Relaxed surfaces of CaBi2Se4 (R-3m)

Miller indices refer to the conventional cell with roughly a = 4.2 Å, c = 41.7 Å. A slab's termination, or an adsorbate's site, needn't be the most stable one. Unless it was free, the lattice is the bulk crystal's, which may come from another functional.

A (0001) slab (2 Bi, 1 Ca and 4 Se atoms), relaxed in RPBE:
7
Lattice="4.1689 0 0 -2.0844 3.6103 0 0 0 25.6488" pbc="T T F"
Se 0 0 7.474
Bi 0 2.407 9.044
Se 2.084 1.203 11.076
Ca 0 0 12.824
Se 0 2.407 14.572
Bi 2.084 1.203 16.605
Se 0 0 18.175

A (0001) slab with O added as an adsorbate (6 Bi, 3 Ca, 1 O and 12 Se atoms), relaxed in RPBE with the first 15 atoms held:
22
Lattice="0 7.2207 0 -6.2533 3.6103 0 0 0 25.6488" pbc="T T F"
Se 0 0 6.224
Se -2.084 3.61 6.224
Se -4.169 7.221 6.224
Bi -4.169 2.407 7.794
Bi 0 2.407 7.794
Bi -2.084 6.017 7.794
Se -2.084 1.203 9.826
Se -4.169 4.814 9.826
Se 0 4.814 9.826
Ca 0 0 11.574
Ca -2.084 3.61 11.574
Ca -4.169 7.221 11.574
Se -4.169 2.407 13.322
Se 0 2.407 13.322
Se -2.084 6.017 13.322
Bi -4.222 4.817 15.299
Bi -2.109 8.377 15.299
Bi -6.177 8.469 15.495
Se -6.229 3.698 16.929
Se -4.081 7.198 16.93
Se -2.615 3.304 17.226
O -1.061 4.204 17.282

A (0001) slab with O added as an adsorbate (6 Bi, 3 Ca, 1 O and 12 Se atoms), relaxed in RPBE with the first 15 atoms held:
22
Lattice="0 7.2207 0 -6.2533 3.6103 0 0 0 25.6488" pbc="T T F"
Se 0 0 6.224
Se -2.084 3.61 6.224
Se -4.169 7.221 6.224
Bi -4.169 2.407 7.794
Bi 0 2.407 7.794
Bi -2.084 6.017 7.794
Se -2.084 1.203 9.826
Se -4.169 4.814 9.826
Se 0 4.814 9.826
Ca 0 0 11.574
Ca -2.084 3.61 11.574
Ca -4.169 7.221 11.574
Se -4.169 2.407 13.322
Se 0 2.407 13.322
Se -2.084 6.017 13.322
O -4.159 3.094 15.026
Bi -4.17 5.427 15.486
Bi -2.094 1.826 15.835
Bi -6.244 9.05 15.837
Se -0.019 0.602 17.323
Se -2.06 4.209 17.319
Se -4.165 7.783 17.321

A (0001) slab with O added as an adsorbate (6 Bi, 3 Ca, 1 O and 12 Se atoms), relaxed in RPBE with the first 15 atoms held:
22
Lattice="0 7.2207 0 -6.2533 3.6103 0 0 0 25.6488" pbc="T T F"
Se 0 0 6.224
Se -2.084 3.61 6.224
Se -4.169 7.221 6.224
Bi -4.169 2.407 7.794
Bi 0 2.407 7.794
Bi -2.084 6.017 7.794
Se -2.084 1.203 9.826
Se -4.169 4.814 9.826
Se 0 4.814 9.826
Ca 0 0 11.574
Ca -2.084 3.61 11.574
Ca -4.169 7.221 11.574
Se -4.169 2.407 13.322
Se 0 2.407 13.322
Se -2.084 6.017 13.322
Bi -2.186 1.261 15.37
Bi 0 4.696 15.369
Bi -4.072 4.87 15.38
Se -0.006 7.216 16.91
Se -2.082 3.609 16.992
Se -4.17 7.223 16.993
O -0.017 7.204 18.586

A (0001) slab with S added as an adsorbate (6 Bi, 3 Ca, 1 S and 12 Se atoms), relaxed in RPBE with the first 15 atoms held:
22
Lattice="0 7.2207 0 -6.2533 3.6103 0 0 0 25.6488" pbc="T T F"
Se 0 0 6.224
Se -2.084 3.61 6.224
Se -4.169 7.221 6.224
Bi -4.169 2.407 7.794
Bi 0 2.407 7.794
Bi -2.084 6.017 7.794
Se -2.084 1.203 9.826
Se -4.169 4.814 9.826
Se 0 4.814 9.826
Ca 0 0 11.574
Ca -2.084 3.61 11.574
Ca -4.169 7.221 11.574
Se -4.169 2.407 13.322
Se 0 2.407 13.322
Se -2.084 6.017 13.322
Bi -4.243 4.821 15.23
Bi -2.115 8.356 15.23
Bi -6.222 8.442 15.729
Se 0 0.155 16.916
Se -4.035 7.143 16.916
Se -2.87 3.157 17.269
S -1.065 4.201 18.03

A (0001) slab with S added as an adsorbate (6 Bi, 3 Ca, 1 S and 12 Se atoms), relaxed in RPBE with the first 15 atoms held:
22
Lattice="0 7.2207 0 -6.2533 3.6103 0 0 0 25.6488" pbc="T T F"
Se 0 0 6.224
Se -2.084 3.61 6.224
Se -4.169 7.221 6.224
Bi -4.169 2.407 7.794
Bi 0 2.407 7.794
Bi -2.084 6.017 7.794
Se -2.084 1.203 9.826
Se -4.169 4.814 9.826
Se 0 4.814 9.826
Ca 0 0 11.574
Ca -2.084 3.61 11.574
Ca -4.169 7.221 11.574
Se -4.169 2.407 13.322
Se 0 2.407 13.322
Se -2.084 6.017 13.322
Bi -2.033 1.269 15.227
Bi -0.047 4.878 15.215
Bi -4.165 4.757 15.752
Se -1.931 3.525 16.923
Se -0.145 7.132 16.921
S -4.167 8.146 17.073
Se -4.161 6.176 18.106

A (0001) slab with S added as an adsorbate (6 Bi, 3 Ca, 1 S and 12 Se atoms), relaxed in RPBE with the first 15 atoms held:
22
Lattice="0 7.2207 0 -6.2533 3.6103 0 0 0 25.6488" pbc="T T F"
Se 0 0 6.224
Se -2.084 3.61 6.224
Se -4.169 7.221 6.224
Bi -4.169 2.407 7.794
Bi 0 2.407 7.794
Bi -2.084 6.017 7.794
Se -2.084 1.203 9.826
Se -4.169 4.814 9.826
Se 0 4.814 9.826
Ca 0 0 11.574
Ca -2.084 3.61 11.574
Ca -4.169 7.221 11.574
Se -4.169 2.407 13.322
Se 0 2.407 13.322
Se -2.084 6.017 13.322
Bi -0.006 4.698 15.367
Bi -4.075 4.869 15.372
Bi -2.187 8.478 15.367
Se -0.01 7.216 16.935
Se -2.088 3.606 16.984
Se -4.175 7.221 16.984
S -0.029 7.207 19.047

A (0001) slab (6 Bi, 3 Ca and 12 Se atoms), relaxed in RPBE with the first 15 atoms held:
21
Lattice="0 7.2207 0 -6.2533 3.6103 0 0 0 25.6488" pbc="T T F"
Se 0 0 6.224
Se -2.084 3.61 6.224
Se -4.169 7.221 6.224
Bi -4.169 2.407 7.794
Bi 0 2.407 7.794
Bi -2.084 6.017 7.794
Se -2.084 1.203 9.826
Se -4.169 4.814 9.826
Se 0 4.814 9.826
Ca 0 0 11.574
Ca -2.084 3.61 11.574
Ca -4.169 7.221 11.574
Se -4.169 2.407 13.322
Se 0 2.407 13.322
Se -2.084 6.017 13.322
Bi -4.17 4.812 15.35
Bi -2.084 8.422 15.35
Bi 0 4.812 15.354
Se 0 0 16.931
Se -2.085 3.61 16.929
Se -4.169 7.22 16.929
